Relaxed structures: KHBr2

Shear strain was applied to KHBr2 between [001] and [100]. The strain is the decrease of the right angle between them, in hundredths of a radian. Indices refer to the conventional cell of the ordered crystal (I4/mcm). Only the atoms relaxed in the strained cells.

KHBr2 (I4/mcm), relaxed in HSE06 (VASP):
{"group": "I4/mcm", "cell": {"a": 7.418, "c": 8.395}, "sites": [["Br", "8h", 0.1618, 0.3382, 0], ["H", "4d", 0, 0.5, 0], ["K", "4a", 0, 0, 0.25]]}

KHBr2 (I4/mcm), relaxed in PBEsol (VASP):
{"group": "I4/mcm", "cell": {"a": 7.272, "c": 8.212}, "sites": [["Br", "8h", 0.1659, 0.3341, 0], ["H", "4d", 0, 0.5, 0], ["K", "4a", 0, 0, 0.25]]}

KHBr2 (I4/mcm), relaxed in BEEF-vdW (VASP):
{"group": "I4/mcm", "cell": {"a": 7.578, "c": 8.37}, "sites": [["Br", "8h", 0.1601, 0.3399, 0], ["H", "4d", 0, 0.5, 0], ["K", "4a", 0, 0, 0.25]]}

KHBr2 (I4/mcm), relaxed in rSCAN (GPAW):
{"group": "I4/mcm", "cell": {"a": 7.342, "c": 8.168}, "sites": [["Br", "8h", 0.164, 0.336, 0], ["H", "4d", 0, 0.5, 0], ["K", "4a", 0, 0, 0.25]]}

KHBr2 (I4/mcm), relaxed in optB88-vdW (SIESTA):
{"group": "I4/mcm", "cell": {"a": 7.26, "c": 7.938}, "sites": [["Br", "8h", 0.1677, 0.3323, 0], ["H", "4d", 0, 0.5, 0], ["K", "4a", 0, 0, 0.25]]}

KHBr2 (I4/mcm), +1.5% shear strain between [001] and [100], relaxed in HSE06 (VASP):
{"group": "C2/c", "cell": {"a": 11.12, "b": 7.419, "c": 7.419, "beta": 130.98}, "sites": [["Br", "8f", 0.2493, 0.4118, 0.8375], ["H", "4c", 0.25, 0.25, 0], ["K", "4e", 0, 0.2492, 0.25]]}

KHBr2 (I4/mcm), +1.5% shear strain between [001] and [100], relaxed in PBEsol (VASP):
{"group": "C2/c", "cell": {"a": 10.887, "b": 7.272, "c": 7.272, "beta": 131.04}, "sites": [["Br", "8f", 0.249, 0.4159, 0.8332], ["H", "4c", 0.25, 0.25, 0], ["K", "4e", 0, 0.249, 0.25]]}

KHBr2 (I4/mcm), +1.5% shear strain between [001] and [100], relaxed in r2SCAN (VASP):
{"group": "C2/c", "cell": {"a": 10.915, "b": 7.359, "c": 7.36, "beta": 131.53}, "sites": [["Br", "8f", 0.2486, 0.4136, 0.8351], ["H", "4c", 0.25, 0.25, 0], ["K", "4e", 0, 0.2486, 0.25]]}

KHBr2 (I4/mcm), +1.5% shear strain between [001] and [100], relaxed in BEEF-vdW (VASP):
{"group": "C2/c", "cell": {"a": 11.206, "b": 7.578, "c": 7.578, "beta": 131.68}, "sites": [["Br", "8f", 0.2491, 0.4101, 0.839], ["H", "4c", 0.25, 0.25, 0], ["K", "4e", 0, 0.249, 0.25]]}

KHBr2 (I4/mcm), +1.5% shear strain between [001] and [100], relaxed in rSCAN (GPAW):
{"group": "C2/c", "cell": {"a": 10.901, "b": 7.343, "c": 7.343, "beta": 131.48}, "sites": [["Br", "8f", 0.2487, 0.414, 0.8348], ["H", "4c", 0.25, 0.25, 0], ["K", "4e", 0, 0.2488, 0.25]]}

KHBr2 (I4/mcm), +1.5% shear strain between [001] and [100], relaxed in optB88-vdW (SIESTA):
{"group": "C2/c", "cell": {"a": 10.678, "b": 7.26, "c": 7.26, "beta": 131.97}, "sites": [["Br", "8f", 0.2466, 0.4177, 0.8289], ["H", "4c", 0.25, 0.25, 0], ["K", "4e", 0, 0.2462, 0.25]]}

KHBr2 (I4/mcm), +3% shear strain between [001] and [100], relaxed in HSE06 (VASP):
{"group": "C2/c", "cell": {"a": 11.037, "b": 7.419, "c": 7.419, "beta": 130.5}, "sites": [["Br", "8f", 0.2485, 0.4119, 0.8369], ["H", "4c", 0.25, 0.25, 0], ["K", "4e", 0, 0.2484, 0.25]]}

KHBr2 (I4/mcm), +3% shear strain between [001] and [100], relaxed in PBEsol (VASP):
{"group": "C2/c", "cell": {"a": 10.806, "b": 7.272, "c": 7.272, "beta": 130.56}, "sites": [["Br", "8f", 0.2476, 0.416, 0.8318], ["H", "4c", 0.25, 0.25, 0], ["K", "4e", 0, 0.2475, 0.25]]}

KHBr2 (I4/mcm), +3% shear strain between [001] and [100], relaxed in r2SCAN (VASP):
{"group": "C2/c", "cell": {"a": 10.833, "b": 7.359, "c": 7.36, "beta": 131.06}, "sites": [["Br", "8f", 0.2472, 0.4136, 0.8338], ["H", "4c", 0.25, 0.25, 0], ["K", "4e", 0, 0.2472, 0.25]]}

KHBr2 (I4/mcm), +3% shear strain between [001] and [100], relaxed in BEEF-vdW (VASP):
{"group": "C2/c", "cell": {"a": 11.122, "b": 7.578, "c": 7.579, "beta": 131.21}, "sites": [["Br", "8f", 0.2483, 0.4102, 0.8384], ["H", "4c", 0.25, 0.25, 0], ["K", "4e", 0, 0.248, 0.25]]}

KHBr2 (I4/mcm), +3% shear strain between [001] and [100], relaxed in rSCAN (GPAW):
{"group": "C2/c", "cell": {"a": 10.819, "b": 7.343, "c": 7.343, "beta": 131.0}, "sites": [["Br", "8f", 0.2474, 0.4141, 0.8336], ["H", "4c", 0.25, 0.25, 0], ["K", "4e", 0, 0.2474, 0.25]]}

KHBr2 (I4/mcm), +3% shear strain between [001] and [100], relaxed in optB88-vdW (SIESTA):
{"group": "C2/c", "cell": {"a": 10.598, "b": 7.26, "c": 7.261, "beta": 131.5}, "sites": [["Br", "8f", 0.2426, 0.4176, 0.8252], ["H", "4c", 0.25, 0.25, 0], ["K", "4e", 0, 0.2416, 0.25]]}

KHBr2 (I4/mcm), +4.5% shear strain between [001] and [100], relaxed in HSE06 (VASP):
{"group": "C2/c", "cell": {"a": 10.953, "b": 7.419, "c": 7.42, "beta": 130.01}, "sites": [["Br", "8f", 0.2477, 0.412, 0.8363], ["H", "4c", 0.25, 0.25, 0], ["K", "4e", 0, 0.2475, 0.25]]}

KHBr2 (I4/mcm), +4.5% shear strain between [001] and [100], relaxed in PBEsol (VASP):
{"group": "C2/c", "cell": {"a": 10.724, "b": 7.272, "c": 7.273, "beta": 130.07}, "sites": [["Br", "8f", 0.2463, 0.4161, 0.8309], ["H", "4c", 0.25, 0.25, 0], ["K", "4e", 0, 0.2462, 0.25]]}

KHBr2 (I4/mcm), +4.5% shear strain between [001] and [100], relaxed in r2SCAN (VASP):
{"group": "C2/c", "cell": {"a": 10.751, "b": 7.359, "c": 7.361, "beta": 130.58}, "sites": [["Br", "8f", 0.2459, 0.4137, 0.8328], ["H", "4c", 0.25, 0.25, 0], ["K", "4e", 0, 0.2459, 0.25]]}

KHBr2 (I4/mcm), +4.5% shear strain between [001] and [100], relaxed in BEEF-vdW (VASP):
{"group": "C2/c", "cell": {"a": 11.038, "b": 7.578, "c": 7.58, "beta": 130.74}, "sites": [["Br", "8f", 0.2474, 0.4103, 0.8377], ["H", "4c", 0.25, 0.25, 0], ["K", "4e", 0, 0.247, 0.25]]}

KHBr2 (I4/mcm), +4.5% shear strain between [001] and [100], relaxed in rSCAN (GPAW):
{"group": "C2/c", "cell": {"a": 10.737, "b": 7.343, "c": 7.344, "beta": 130.53}, "sites": [["Br", "8f", 0.2462, 0.4141, 0.8326], ["H", "4c", 0.25, 0.25, 0], ["K", "4e", 0, 0.2463, 0.25]]}

KHBr2 (I4/mcm), +4.5% shear strain between [001] and [100], relaxed in optB88-vdW (SIESTA):
{"group": "C2/c", "cell": {"a": 10.518, "b": 7.26, "c": 7.262, "beta": 131.03}, "sites": [["Br", "8f", 0.2392, 0.4174, 0.822], ["H", "4c", 0.25, 0.25, 0], ["K", "4e", 0, 0.2377, 0.25]]}
